Relaxed structures from a DFT study of Cl on O's site in a stack of amorphous SiO2 between Ru(0001) electrodes with 1.1 more O per nm²

They can include metastable forms and reference structures, such as a clean host or a free molecule. Learned potentials proposed many of the starting structures, and made any amorphous part.

A periodic cell (ClO73Ru75Si36), relaxed in r2SCAN:
185
Lattice="9.7515 0 0 0.3751 9.7442 0 0.5397 -0.2174 29.5115" pbc="T T T"
Ru 2.269 1.189 0.003
Ru 7.545 2.485 0.044
Ru 0.4 3.147 0.005
Ru 3.083 3.794 0.027
Ru 5.702 4.431 0.04
Ru 1.239 5.742 0.033
Ru 3.782 6.32 0.006
Ru 6.454 6.988 0.048
Ru 4.578 8.915 0.037
Ru 7.204 9.599 0.047
Ru 9.444 0.487 0.052
Ru 9.077 7.677 0.054
Ru 1.939 8.353 0.074
Ru 1.183 0.108 2.098
Ru 3.806 0.743 2.063
Ru 6.434 1.397 2.057
Ru 9.071 2.037 2.087
Ru 1.937 2.697 2.05
Ru 4.561 3.338 2.065
Ru 7.188 3.993 2.078
Ru 9.818 4.635 2.082
Ru 2.692 5.286 2.107
Ru 5.317 5.941 2.072
Ru 7.93 6.59 2.078
Ru 0.781 7.219 2.118
Ru 3.458 7.877 2.106
Ru 6.075 8.534 2.095
Ru 8.7 9.184 2.095
Ru 9.443 0.539 4.228
Ru 2.33 1.191 4.224
Ru 4.951 1.827 4.218
Ru 7.567 2.477 4.233
Ru 0.448 3.13 4.238
Ru 3.071 3.773 4.231
Ru 5.7 4.426 4.23
Ru 8.329 5.075 4.228
Ru 1.195 5.716 4.231
Ru 3.831 6.374 4.23
Ru 6.447 7.019 4.242
Ru 9.075 7.674 4.245
Ru 1.945 8.321 4.225
Ru 4.575 8.982 4.226
Ru 7.194 9.63 4.233
Ru 1.197 0.095 6.363
Ru 3.82 0.745 6.367
Ru 6.442 1.398 6.398
Ru 9.073 2.046 6.371
Ru 1.942 2.694 6.373
Ru 4.573 3.342 6.381
Ru 7.194 3.997 6.374
Ru 9.813 4.643 6.381
Ru 2.695 5.296 6.385
Ru 5.311 5.937 6.374
Ru 7.951 6.573 6.362
Ru 0.835 7.243 6.365
Ru 3.443 7.897 6.369
Ru 6.059 8.543 6.366
Ru 8.704 9.198 6.36
Ru 9.466 0.563 8.418
Ru 2.324 1.191 8.433
Ru 4.94 1.845 8.43
Ru 7.56 2.459 8.427
Ru 0.476 3.115 8.429
Ru 3.062 3.782 8.431
Ru 5.665 4.4 8.428
Ru 1.245 5.727 8.428
Ru 3.809 6.385 8.431
Ru 6.47 7.067 8.422
Ru 9.052 7.713 8.404
Ru 1.962 8.337 8.43
Ru 4.53 8.974 8.429
Ru 7.205 9.648 8.428
Ru 8.312 5.047 8.464
O 7.739 7.824 10.097
O 8.185 5.179 10.484
Si 8.091 6.625 11.139
O 9.524 7.003 11.879
O 6.897 6.657 12.276
O 5.56 8.938 12.657
O 2.73 0.615 12.93
O 4.281 6.579 12.978
O 1.78 5.693 13.118
Si 5.713 7.351 13.066
Si 0.691 6.925 13.166
Si 4.255 0.239 13.457
O 1.56 8.258 13.469
Si 3.262 5.617 13.782
O 5.025 1.618 13.883
O 3.99 4.152 13.889
Si 2.446 9.4 14.119
O 9.405 6.874 14.436
O 6.122 7.28 14.639
O 0.573 2.758 14.703
Si 4.399 2.85 14.739
O 8.08 4.44 14.651
O 3.968 9.073 14.696
O 1.283 0.402 15.334
O 2.957 6.092 15.318
Si 8.725 5.811 15.391
O 3.108 2.289 15.496
Si 9.175 3.562 15.477
Si 1.571 1.948 15.706
O 5.43 3.196 15.996
O 9.857 4.912 16.156
Si 6.237 7.079 16.202
O 7.677 6.401 16.461
O 8.628 2.617 16.708
Si 3.391 6.485 16.794
O 5.017 6.238 16.878
O 6.281 8.519 16.948
O 3.069 8.047 17.126
O 1.312 2.435 17.249
Si 5.553 3.103 17.578
Si 9.651 2.728 18.007
O 2.621 5.667 17.978
Cl 6.727 1.266 18.07
O 6.644 3.988 18.282
Si 6.057 9.228 18.342
O 4.207 2.945 18.396
O 4.184 -0.07 18.616
Si 3.279 8.67 18.603
O 9.247 4.148 18.701
O 2.037 9.567 19.009
O 9.615 1.65 19.219
Si 7.785 4.517 19.319
O 7.381 6.064 19.384
Si 2.761 6.023 19.578
O 3.645 7.412 19.584
O 6.753 8.597 19.604
Si 3.648 3.121 19.936
Si 1.187 1.042 19.965
O 2.302 2.233 20.066
O 3.398 4.693 20.215
Si 7.483 7.355 20.335
O 9.04 7.695 20.441
O 1.482 6.41 20.452
O 7.741 3.831 20.775
O 4.828 2.711 20.956
O 0.833 0.374 21.363
Si 10.031 6.865 21.426
O 6.812 7.066 21.757
O 9.378 5.5 21.989
Si 8.478 4.162 22.195
O 3.7 0.979 22.379
Si 4.712 2.237 22.514
O 10.281 7.897 22.632
O 9.391 2.917 22.684
Si 1.3 9.324 22.78
O 6.074 1.629 23.118
O 7.755 9.087 23.124
Si 6.697 7.828 23.198
O 2.727 8.737 23.2
O 7.323 4.418 23.27
O 5.215 8.442 23.261
O 4.155 3.454 23.419
Si 4.07 9.535 23.493
O 0.571 0.72 23.867
Si 6.963 0.633 24.05
Si 9.534 2.12 24.118
O 6.925 6.74 24.363
O 8.094 1.605 24.627
Si 7.057 5.149 24.698
O 3.763 0.588 24.88
Si 4.18 4.096 24.929
O 3.292 5.422 25.052
O 6.244 -0.15 25.242
O 10.166 3.112 25.21
O 5.708 4.492 25.288
O 8.26 4.879 25.705
O 3.552 2.983 25.943
O 0.953 5.584 26.115
Si 9.692 4.323 26.248
Si 3.77 1.427 26.268
Si 2.492 6.059 26.343
O 2.718 7.682 26.264
Si 5.936 -0.174 26.84
O 5.232 1.326 27.019
O 2.681 0.587 27.142
O 5.031 8.573 27.185
Si 3.319 8.652 27.471
O 7.683 9.268 27.545
O 9.558 3.739 27.737
O 3.036 5.464 27.75
Ru 5.459 1.645 29.505
Ru 8.868 4.835 29.508

A periodic cell (ClO73Ru75Si36), relaxed in r2SCAN:
185
Lattice="9.7515 0 0 0.3751 9.7442 0 0.5397 -0.2174 29.5115" pbc="T T T"
Ru 7.523 2.505 0.044
Ru 0.378 3.166 0.003
Ru 3.061 3.815 0.023
Ru 5.683 4.451 0.041
Ru 1.22 5.76 0.029
Ru 3.761 6.339 0.004
Ru 6.435 7.008 0.049
Ru 4.561 8.937 0.034
Ru 7.182 9.62 0.046
Ru 9.424 0.507 0.05
Ru 9.056 7.697 0.052
Ru 1.923 8.373 0.063
Ru 1.916 2.715 2.046
Ru 1.163 0.127 2.094
Ru 3.784 0.763 2.062
Ru 6.412 1.417 2.058
Ru 9.05 2.057 2.087
Ru 4.539 3.357 2.063
Ru 7.168 4.013 2.078
Ru 9.797 4.656 2.082
Ru 2.67 5.306 2.107
Ru 5.295 5.962 2.074
Ru 7.91 6.609 2.079
Ru 0.761 7.24 2.116
Ru 3.435 7.897 2.102
Ru 6.054 8.554 2.096
Ru 8.679 9.204 2.095
Ru 9.42 0.557 4.23
Ru 2.307 1.21 4.224
Ru 4.928 1.847 4.219
Ru 7.545 2.498 4.235
Ru 0.425 3.15 4.239
Ru 3.048 3.793 4.231
Ru 5.678 4.446 4.232
Ru 8.306 5.096 4.232
Ru 1.172 5.737 4.234
Ru 3.808 6.394 4.231
Ru 6.426 7.038 4.245
Ru 9.052 7.693 4.247
Ru 1.921 8.34 4.227
Ru 4.552 9 4.227
Ru 7.172 9.649 4.236
Ru 1.173 0.115 6.365
Ru 3.796 0.764 6.368
Ru 6.419 1.417 6.399
Ru 9.05 2.065 6.373
Ru 1.919 2.714 6.374
Ru 4.55 3.363 6.38
Ru 7.17 4.018 6.379
Ru 9.788 4.663 6.386
Ru 2.671 5.316 6.388
Ru 5.289 5.958 6.378
Ru 7.926 6.593 6.374
Ru 0.805 7.265 6.375
Ru 3.419 7.917 6.371
Ru 6.035 8.56 6.371
Ru 8.68 9.214 6.369
Ru 9.441 0.58 8.423
Ru 2.3 1.21 8.435
Ru 4.915 1.865 8.431
Ru 7.536 2.477 8.429
Ru 0.453 3.132 8.431
Ru 3.038 3.802 8.432
Ru 5.641 4.421 8.431
Ru 1.222 5.746 8.431
Ru 3.783 6.406 8.434
Ru 6.447 7.083 8.44
Ru 9.02 7.728 8.426
Ru 1.938 8.358 8.435
Ru 4.507 8.994 8.431
Ru 7.177 9.675 8.43
Ru 8.291 5.064 8.48
O 7.695 7.79 10.151
O 8.212 5.172 10.515
Si 8.084 6.604 11.192
O 9.516 7.025 11.929
O 6.923 6.573 12.385
O 5.667 8.831 12.842
O 2.838 0.557 12.99
O 4.241 6.522 12.985
O 1.733 5.694 13.218
Si 0.68 6.957 13.218
Si 5.705 7.222 13.167
O 1.592 8.256 13.538
Si 4.35 0.183 13.562
O 3.907 4.041 13.776
Si 3.243 5.531 13.786
O 5.126 1.579 13.923
Si 2.52 9.373 14.183
O 8.255 4.374 14.544
O 9.377 6.926 14.486
O 0.784 2.737 14.666
Si 4.467 2.844 14.712
O 5.951 6.951 14.776
O 4.026 9.029 14.787
O 1.373 0.383 15.403
Si 9.349 3.517 15.402
Si 8.801 5.734 15.353
O 3.072 5.908 15.391
O 3.261 2.222 15.56
Si 1.712 1.929 15.743
O 5.469 3.44 15.874
O 9.99 4.896 16.086
Si 6.244 6.77 16.31
O 7.702 6.146 16.469
O 8.769 2.602 16.625
Si 3.342 6.301 16.895
O 5.044 5.707 17.066
O 3.308 7.885 17.145
O 1.421 2.479 17.249
O 6.117 8.085 17.161
Si 5.396 3.961 17.391
Cl 6.83 0.986 17.519
Si 9.722 2.718 17.968
O 2.522 5.638 18.109
O 6.755 3.92 18.203
O 4.248 3.322 18.302
Si 6.185 9.216 18.298
O 4.296 -0.088 18.612
Si 3.434 8.623 18.605
O 9.305 4.135 18.662
O 2.145 9.5 18.925
O 9.715 1.617 19.154
Si 7.837 4.518 19.263
O 7.389 6.069 19.316
O 3.732 7.368 19.618
O 6.847 8.651 19.626
Si 2.782 6.034 19.709
Si 1.305 1.007 19.865
O 2.438 2.189 19.919
Si 3.726 3.172 19.862
O 3.395 4.694 20.329
Si 7.515 7.355 20.297
O 9.083 7.635 20.42
O 1.56 6.476 20.609
O 7.803 3.889 20.743
O 4.894 2.711 20.878
O 0.942 0.374 21.282
Si 10.038 6.897 21.497
O 6.844 7.036 21.718
O 9.403 5.535 22.076
Si 8.498 4.19 22.187
O 3.742 0.987 22.326
Si 4.755 2.247 22.444
O 9.411 2.941 22.661
O 10.249 7.987 22.654
Si 1.348 9.37 22.726
O 6.102 1.637 23.087
Si 6.711 7.813 23.15
O 2.758 8.737 23.137
O 7.756 9.077 23.087
O 7.32 4.402 23.248
O 5.233 8.434 23.209
O 4.184 3.463 23.353
Si 4.1 9.538 23.435
O 0.653 0.781 23.803
Si 6.981 0.625 24.012
Si 9.562 2.138 24.086
O 6.927 6.734 24.327
O 8.137 1.571 24.583
Si 7.053 5.145 24.67
O 3.776 0.565 24.837
Si 4.179 4.09 24.873
O 3.282 5.409 25.028
O 6.263 -0.143 25.218
O 10.162 3.123 25.203
O 5.7 4.492 25.257
O 8.251 4.883 25.688
O 3.541 2.969 25.872
O 0.95 5.587 26.112
Si 3.764 1.419 26.215
Si 9.682 4.33 26.238
Si 2.497 6.047 26.329
O 2.729 7.669 26.258
Si 5.935 -0.157 26.812
O 5.219 1.336 26.982
O 2.677 0.586 27.101
O 5.035 8.585 27.176
Si 3.32 8.66 27.451
O 7.671 9.3 27.546
O 9.539 3.755 27.732
O 3.034 5.455 27.744
Ru 2.79 0.99 29.508
Ru 5.438 1.665 29.504
Ru 8.848 4.854 29.506

A periodic cell (ClO73Ru75Si36, net moment 1 μB), relaxed in r2SCAN:
185
Lattice="9.7515 0 0 0.3751 9.7442 0 0.5397 -0.2174 29.5115" pbc="T T T"
Ru 2.242 1.159 0.008
Ru 7.531 2.482 0.041
Ru 0.365 3.128 0.017
Ru 3.051 3.788 0.027
Ru 5.674 4.414 0.049
Ru 8.297 5.034 0.015
Ru 3.75 6.304 0.023
Ru 4.549 8.893 0.049
Ru 9.417 0.464 0.06
Ru 1.209 5.722 0.053
Ru 6.431 6.975 0.06
Ru 9.053 7.656 0.068
Ru 1.916 8.332 0.1
Ru 7.173 9.58 0.052
Ru 1.159 0.094 2.11
Ru 3.784 0.729 2.067
Ru 6.409 1.383 2.056
Ru 9.048 2.021 2.096
Ru 1.915 2.68 2.054
Ru 4.538 3.319 2.066
Ru 7.163 3.977 2.089
Ru 9.792 4.617 2.096
Ru 2.671 5.267 2.12
Ru 5.296 5.924 2.083
Ru 7.907 6.577 2.096
Ru 0.756 7.203 2.135
Ru 3.436 7.86 2.12
Ru 6.054 8.519 2.104
Ru 8.675 9.171 2.105
Ru 9.425 0.526 4.238
Ru 2.313 1.177 4.233
Ru 4.933 1.813 4.226
Ru 7.547 2.462 4.243
Ru 0.429 3.115 4.249
Ru 3.054 3.756 4.241
Ru 5.678 4.412 4.244
Ru 8.307 5.061 4.241
Ru 1.176 5.699 4.242
Ru 3.813 6.358 4.244
Ru 1.927 8.31 4.236
Ru 4.559 8.968 4.237
Ru 7.173 9.617 4.245
Ru 6.427 7.006 4.257
Ru 9.054 7.659 4.258
Ru 1.182 0.082 6.373
Ru 3.805 0.733 6.382
Ru 6.425 1.384 6.411
Ru 9.056 2.035 6.385
Ru 1.925 2.682 6.386
Ru 4.557 3.327 6.399
Ru 7.18 3.983 6.393
Ru 9.796 4.63 6.397
Ru 2.679 5.279 6.4
Ru 5.298 5.926 6.395
Ru 7.937 6.556 6.38
Ru 0.827 7.227 6.369
Ru 3.428 7.884 6.384
Ru 6.047 8.53 6.389
Ru 8.688 9.189 6.369
Ru 9.452 0.555 8.425
Ru 2.309 1.179 8.445
Ru 4.924 1.833 8.441
Ru 7.552 2.449 8.442
Ru 0.453 3.107 8.443
Ru 3.047 3.767 8.443
Ru 5.65 4.386 8.446
Ru 1.226 5.717 8.442
Ru 3.791 6.371 8.442
Ru 6.464 7.059 8.443
Ru 9.045 7.707 8.401
Ru 1.948 8.325 8.439
Ru 4.516 8.96 8.444
Ru 8.287 5.046 8.499
Ru 7.207 9.627 8.452
O 7.857 7.896 10.095
O 8.026 5.284 10.475
Si 8.17 6.713 11.201
O 9.679 6.859 11.825
O 7.071 6.961 12.371
O 5.55 9.215 12.405
O 2.757 0.847 12.563
O 2.155 5.974 13.076
Si 0.903 7.021 13.095
Si 5.954 7.805 13.148
O 1.548 8.504 13.118
Si 4.237 0.503 13.233
O 4.636 6.893 13.346
O 5.013 1.832 13.734
Si 2.018 -0.052 13.758
O 4.264 4.387 13.782
Si 3.554 5.839 13.904
O 9.759 6.9 14.433
O 3.866 9.376 14.445
O 10.099 3.176 14.621
O 6.583 8.307 14.558
Si 4.418 3.038 14.656
O 1.13 0.741 14.847
O 7.949 4.881 14.859
O 2.935 2.635 15.115
Si 1.427 2.236 15.402
O 3.133 6.084 15.458
Si 8.856 6.151 15.519
Si 8.979 3.828 15.591
O 5.319 3.22 15.993
Si 6.63 8.003 16.148
O 9.716 5.082 16.407
O 8.044 7.213 16.402
O 8.507 2.632 16.607
O 1.237 2.432 17.011
Si 3.493 6.284 17.009
O 6.657 9.407 17.022
O 3.747 7.871 17.268
O 4.793 5.376 17.39
Si 5.214 3.81 17.503
Si 9.593 2.488 17.852
O 2.313 5.884 18.072
O 6.601 3.635 18.304
O 4.098 3.003 18.358
Si 6.285 9.442 18.6
Si 3.596 8.532 18.747
O 9.219 3.76 18.789
O 4.341 -0.054 18.887
O 9.689 1.248 18.881
O 2.209 9.302 18.956
O 6.533 7.969 19.169
Si 7.737 4.14 19.331
O 7.496 5.703 19.43
Cl 6.946 0.971 19.735
Si 2.603 6.034 19.679
Si 1.214 0.796 19.784
O 3.685 7.268 19.79
O 2.222 2.064 19.948
Si 3.49 3.067 19.855
O 3.087 4.597 20.213
Si 7.344 7.08 20.206
O 8.826 7.647 20.457
O 1.374 6.49 20.588
O 7.69 3.585 20.856
O 4.636 2.72 20.959
O 0.775 0.242 21.234
Si 9.841 6.874 21.452
O 6.602 6.952 21.644
O 9.201 5.496 22.022
Si 8.415 4.091 22.207
O 3.565 0.934 22.413
Si 4.58 2.194 22.477
O 9.429 2.944 22.738
O 10.089 7.912 22.663
Si 1.214 9.277 22.689
O 7.588 8.993 23.035
O 5.932 1.568 23.112
Si 6.556 7.715 23.073
O 2.614 8.647 23.166
O 7.259 4.271 23.312
O 5.095 8.357 23.27
O 4.063 3.396 23.443
Si 3.951 9.451 23.471
O 0.563 0.7 23.788
Si 6.857 0.543 23.96
Si 9.481 2.05 24.093
O 6.832 6.653 24.273
O 8.032 1.481 24.515
Si 6.98 5.084 24.675
O 3.657 0.449 24.912
Si 4.117 4.025 24.934
O 3.211 5.34 25.103
O 6.572 9.541 25.228
O 10.031 2.985 25.301
O 5.633 4.447 25.316
O 8.174 4.857 25.732
O 3.492 2.906 25.961
Si 3.706 1.347 26.248
O 0.888 5.459 26.226
Si 9.573 4.231 26.274
O 2.643 7.59 26.329
Si 2.423 5.962 26.384
Si 6.263 9.516 26.802
O 5.166 1.256 27.029
O 2.641 0.528 27.194
O 4.991 8.512 27.219
Si 3.282 8.59 27.475
O 7.609 9.216 27.57
O 9.406 3.663 27.792
O 3.005 5.392 27.807
Ru 5.427 1.621 29.502

A periodic cell (O74Ru75Si36), relaxed in r2SCAN:
185
Lattice="9.7515 0 0 0.3751 9.7442 0 0.5397 -0.2174 29.5115" pbc="T T T"
Ru 2.326 1.161 0.017
Ru 4.973 1.829 0.005
Ru 0.442 3.127 0.018
Ru 3.128 3.779 0.043
Ru 8.376 5.022 0.012
Ru 3.825 6.303 0.043
Ru 9.497 0.459 0.075
Ru 7.602 2.468 0.063
Ru 5.755 4.408 0.068
Ru 1.291 5.713 0.063
Ru 6.502 6.965 0.079
Ru 9.132 7.655 0.082
Ru 1.999 8.337 0.095
Ru 4.638 8.89 0.064
Ru 7.256 9.571 0.082
Ru 1.234 0.084 2.118
Ru 3.856 0.722 2.084
Ru 6.482 1.375 2.081
Ru 9.119 2.015 2.114
Ru 1.985 2.674 2.064
Ru 4.609 3.311 2.084
Ru 7.237 3.969 2.103
Ru 9.861 4.61 2.107
Ru 2.739 5.259 2.136
Ru 5.368 5.918 2.103
Ru 7.982 6.564 2.111
Ru 0.83 7.197 2.145
Ru 3.503 7.857 2.129
Ru 6.126 8.51 2.129
Ru 8.748 9.162 2.122
Ru 4.995 1.806 4.246
Ru 9.49 0.513 4.257
Ru 2.375 1.169 4.251
Ru 7.611 2.451 4.264
Ru 0.492 3.105 4.26
Ru 3.119 3.746 4.258
Ru 5.741 4.398 4.265
Ru 8.37 5.052 4.261
Ru 1.237 5.695 4.257
Ru 3.875 6.351 4.263
Ru 6.489 6.997 4.276
Ru 9.119 7.653 4.277
Ru 1.989 8.298 4.257
Ru 4.62 8.958 4.254
Ru 7.239 9.605 4.269
Ru 1.238 0.071 6.392
Ru 3.862 0.725 6.409
Ru 6.48 1.371 6.43
Ru 9.112 2.024 6.405
Ru 1.982 2.673 6.404
Ru 4.612 3.317 6.431
Ru 7.24 3.966 6.413
Ru 9.86 4.617 6.412
Ru 2.733 5.269 6.415
Ru 5.348 5.91 6.412
Ru 8.002 6.553 6.399
Ru 0.867 7.216 6.407
Ru 3.483 7.87 6.405
Ru 6.099 8.524 6.414
Ru 8.743 9.169 6.406
Ru 9.504 0.545 8.448
Ru 6.492 7.026 8.441
Ru 2.358 1.166 8.467
Ru 4.975 1.815 8.465
Ru 7.613 2.418 8.462
Ru 0.493 3.109 8.461
Ru 3.081 3.753 8.464
Ru 5.736 4.391 8.487
Ru 8.317 5.028 8.504
Ru 1.264 5.708 8.465
Ru 3.821 6.357 8.457
Ru 9.09 7.685 8.476
Ru 1.995 8.307 8.461
Ru 4.56 8.96 8.461
Ru 7.252 9.601 8.49
O 7.768 7.973 10.159
O 7.277 5.409 10.299
Si 7.633 6.71 11.208
O 9.031 6.502 12.017
O 2.14 0.748 12.311
O 6.474 7.018 12.322
O 4.896 9.117 12.374
O 0.779 8.448 12.963
Si 3.547 0.431 13.126
O 3.974 6.63 13.097
Si 5.215 7.671 13.065
Si 9.931 6.97 13.265
Si 1.285 -0.07 13.486
O 1.437 5.958 13.475
O 4.314 1.747 13.685
Si 2.944 5.796 14.037
O 3.462 4.266 14.133
O 3.076 9.295 14.266
O 0.426 0.878 14.438
O 8.976 7.082 14.588
O 5.508 8.067 14.625
Si 3.856 2.841 14.822
O 7.648 4.71 14.786
O 10.044 3.396 15.018
Si 0.943 1.994 15.511
O 2.549 2.205 15.512
O 2.93 6.441 15.55
Si 8.135 6.093 15.556
Si 8.679 3.842 15.774
O 5.022 3.038 15.949
Si 5.918 8.066 16.152
O 6.931 6.843 16.339
O 8.109 2.597 16.568
O 9.056 5.256 16.605
O 6.539 9.421 16.703
O 0.52 1.55 16.987
Si 3.537 6.397 17.014
O 4.609 5.244 17.21
O 4.483 7.869 17.212
Si 5.099 3.698 17.439
Si 8.979 1.91 17.998
O 2.479 6.417 18.227
Si 6.53 -0.076 18.287
O 6.423 3.789 18.339
O 7.537 1.115 18.422
O 4.047 2.882 18.354
O 9.016 3.416 18.716
Si 4.178 8.745 18.844
O 7.41 8.284 18.915
O 2.805 9.547 18.923
O 5.026 0.026 18.971
O 9.806 1.086 19.265
Si 7.713 4.176 19.256
O 7.709 5.785 19.264
Si 2.998 6.256 19.795
O 4.184 7.418 19.789
Si 1.485 0.821 19.873
Si 3.625 3.122 19.896
Si 7.837 7.195 20.004
O 2.321 2.208 20.142
O 3.445 4.739 20.056
O 9.378 7.492 20.345
O 7.682 3.772 20.84
O 1.949 6.605 20.937
O 4.798 2.753 20.966
O 1.295 0.02 21.269
O 6.986 7.222 21.404
Si 10.223 6.834 21.542
O 9.529 5.435 21.981
Si 8.586 4.11 22.128
O 3.733 0.962 22.445
Si 4.737 2.235 22.494
O 9.532 2.877 22.602
O 10.287 7.906 22.755
Si 1.474 9.244 22.775
Si 6.837 7.839 22.9
O 7.833 9.135 22.994
O 5.349 8.43 23.127
O 6.088 1.637 23.16
O 7.512 4.309 23.308
O 4.205 3.454 23.432
O 2.838 8.641 23.393
Si 4.189 9.474 23.496
O 0.735 0.747 23.756
Si 7.049 0.616 23.982
Si 9.641 2.103 24.028
O 7.083 6.731 24.065
O 8.215 1.553 24.548
Si 7.18 5.195 24.601
O 3.951 0.482 24.93
Si 4.298 4.095 24.918
O 3.343 5.367 25.121
O 10.173 3.122 25.187
O 5.802 4.607 25.226
O 6.802 9.552 25.238
O 8.318 4.995 25.724
O 3.761 2.947 25.969
Si 9.705 4.312 26.236
O 1.024 5.538 26.232
Si 3.936 1.384 26.262
Si 2.565 6.001 26.401
O 2.802 7.625 26.355
Si 6.448 9.506 26.807
O 5.378 1.256 27.072
O 2.828 0.573 27.173
O 5.151 8.527 27.219
Si 3.443 8.638 27.483
O 7.77 9.168 27.603
O 9.535 3.714 27.744
O 3.126 5.412 27.826

A periodic cell (ClO73Ru75Si36), relaxed in HSE06:
185
Lattice="9.7515 0 0 0.3751 9.7442 0 0.5397 -0.2174 29.5115" pbc="T T T"
Ru 2.237 1.157 0.042
Ru 4.879 1.864 0.023
Ru 9.42 0.465 0.096
Ru 7.518 2.525 0.082
Ru 0.345 3.171 0.053
Ru 3.039 3.829 0.068
Ru 5.672 4.427 0.085
Ru 8.285 5.026 0.055
Ru 1.22 5.723 0.097
Ru 3.705 6.323 0.065
Ru 6.445 7.014 0.088
Ru 9.021 7.704 0.097
Ru 1.915 8.356 0.144
Ru 4.539 8.913 0.078
Ru 7.161 9.59 0.102
Ru 1.156 0.119 2.115
Ru 3.772 0.756 2.074
Ru 6.398 1.408 2.063
Ru 9.04 2.048 2.108
Ru 1.903 2.699 2.055
Ru 4.535 3.344 2.071
Ru 7.149 4.001 2.093
Ru 9.78 4.641 2.108
Ru 2.657 5.29 2.13
Ru 5.289 5.951 2.082
Ru 7.901 6.594 2.097
Ru 0.745 7.224 2.136
Ru 3.427 7.882 2.136
Ru 6.047 8.54 2.115
Ru 8.661 9.199 2.11
Ru 9.411 0.555 4.214
Ru 2.308 1.207 4.215
Ru 4.925 1.843 4.202
Ru 7.535 2.487 4.228
Ru 0.424 3.143 4.227
Ru 3.043 3.777 4.21
Ru 5.667 4.441 4.221
Ru 8.302 5.086 4.222
Ru 1.162 5.726 4.23
Ru 3.808 6.382 4.221
Ru 6.419 7.026 4.233
Ru 9.046 7.685 4.229
Ru 1.914 8.329 4.21
Ru 4.551 9.003 4.21
Ru 7.167 9.645 4.224
Ru 1.168 0.107 6.313
Ru 3.801 0.756 6.331
Ru 9.049 2.061 6.34
Ru 1.915 2.711 6.336
Ru 7.164 4.011 6.344
Ru 9.779 4.651 6.348
Ru 5.287 5.954 6.335
Ru 7.928 6.579 6.324
Ru 0.812 7.259 6.32
Ru 3.416 7.91 6.334
Ru 6.03 8.558 6.324
Ru 8.681 9.214 6.313
Ru 6.412 1.41 6.361
Ru 4.541 3.353 6.355
Ru 2.673 5.301 6.352
Ru 9.424 0.592 8.343
Ru 8.995 7.715 8.317
Ru 2.299 1.214 8.361
Ru 4.916 1.899 8.359
Ru 7.522 2.469 8.362
Ru 0.456 3.111 8.363
Ru 3.018 3.768 8.351
Ru 5.659 4.382 8.368
Ru 8.256 5.08 8.407
Ru 1.239 5.747 8.364
Ru 3.741 6.419 8.356
Ru 6.486 7.108 8.36
Ru 1.972 8.332 8.355
Ru 4.484 8.961 8.359
Ru 7.223 9.638 8.358
O 7.844 7.872 10.028
O 8.025 5.255 10.399
Si 8.151 6.679 11.116
O 9.647 6.835 11.791
O 7.043 6.924 12.298
O 5.528 9.173 12.414
O 2.724 0.787 12.591
O 2.112 5.915 13.071
Si 0.86 6.964 13.063
Si 5.918 7.73 13.086
O 1.515 8.44 13.144
Si 4.207 0.449 13.244
O 4.601 6.821 13.284
O 4.982 1.776 13.755
O 4.229 4.336 13.808
Si 2.372 9.619 13.777
Si 3.517 5.789 13.883
O 9.695 6.822 14.391
O 3.851 9.302 14.446
O 6.53 8.175 14.537
O 10.065 3.064 14.624
Si 4.391 2.984 14.674
O 1.128 0.653 14.89
O 7.924 4.772 14.86
O 2.91 2.574 15.124
Si 1.41 2.157 15.418
O 3.121 6.08 15.438
Si 8.832 6.048 15.48
Si 8.962 3.731 15.595
O 5.292 3.165 16.012
Si 6.668 7.971 16.116
O 9.709 5.004 16.37
O 8.008 7.102 16.382
O 8.501 2.562 16.641
O 1.227 2.389 17.02
Si 3.488 6.261 16.987
O 6.68 9.35 16.989
O 3.772 7.844 17.245
O 4.792 5.355 17.346
Si 5.222 3.795 17.509
Si 9.597 2.46 17.88
O 2.324 5.873 18.065
O 6.617 3.672 18.301
O 4.135 3 18.403
Si 6.313 9.413 18.579
Si 3.612 8.514 18.722
O 4.373 -0.088 18.841
O 9.22 3.751 18.784
O 9.718 1.245 18.933
O 2.244 9.309 18.943
O 6.589 7.959 19.164
Si 7.752 4.141 19.35
O 7.515 5.7 19.488
Cl 6.956 0.985 19.664
Si 2.619 6.025 19.673
Si 1.258 0.785 19.808
O 3.701 7.257 19.765
Si 3.519 3.064 19.896
O 2.259 2.054 19.968
O 3.105 4.597 20.218
Si 7.373 7.09 20.241
O 8.856 7.65 20.476
O 1.394 6.487 20.578
O 7.725 3.569 20.867
O 4.642 2.72 21.017
O 0.848 0.214 21.253
Si 9.875 6.871 21.462
O 6.616 7.014 21.668
O 9.23 5.492 22.014
Si 8.437 4.095 22.222
O 3.565 0.956 22.493
Si 4.587 2.208 22.544
O 10.134 7.905 22.669
Si 1.245 9.278 22.724
O 9.441 2.957 22.775
Si 6.571 7.746 23.116
O 7.608 9.015 23.103
O 5.935 1.572 23.169
O 7.277 4.306 23.312
O 5.114 8.389 23.316
O 2.632 8.665 23.25
O 4.081 3.421 23.492
Si 3.967 9.474 23.55
O 0.549 0.707 23.796
Si 6.865 0.56 24.031
Si 9.491 2.064 24.131
O 6.848 6.668 24.291
O 8.041 1.508 24.558
Si 7.01 5.101 24.69
O 3.685 0.461 24.989
Si 4.151 4.041 24.987
O 3.253 5.354 25.169
O 6.213 -0.176 25.302
O 10.049 2.994 25.335
O 5.674 4.458 25.337
O 8.215 4.879 25.728
O 3.546 2.914 26.011
Si 3.741 1.36 26.326
Si 9.598 4.25 26.307
O 0.921 5.469 26.251
Si 2.449 5.98 26.44
O 2.677 7.604 26.38
Si 6.29 9.528 26.885
O 5.197 1.27 27.111
O 2.666 0.549 27.263
O 5.008 8.537 27.302
Si 3.291 8.603 27.543
O 7.642 9.206 27.625
O 9.411 3.7 27.823
O 3.014 5.41 27.865
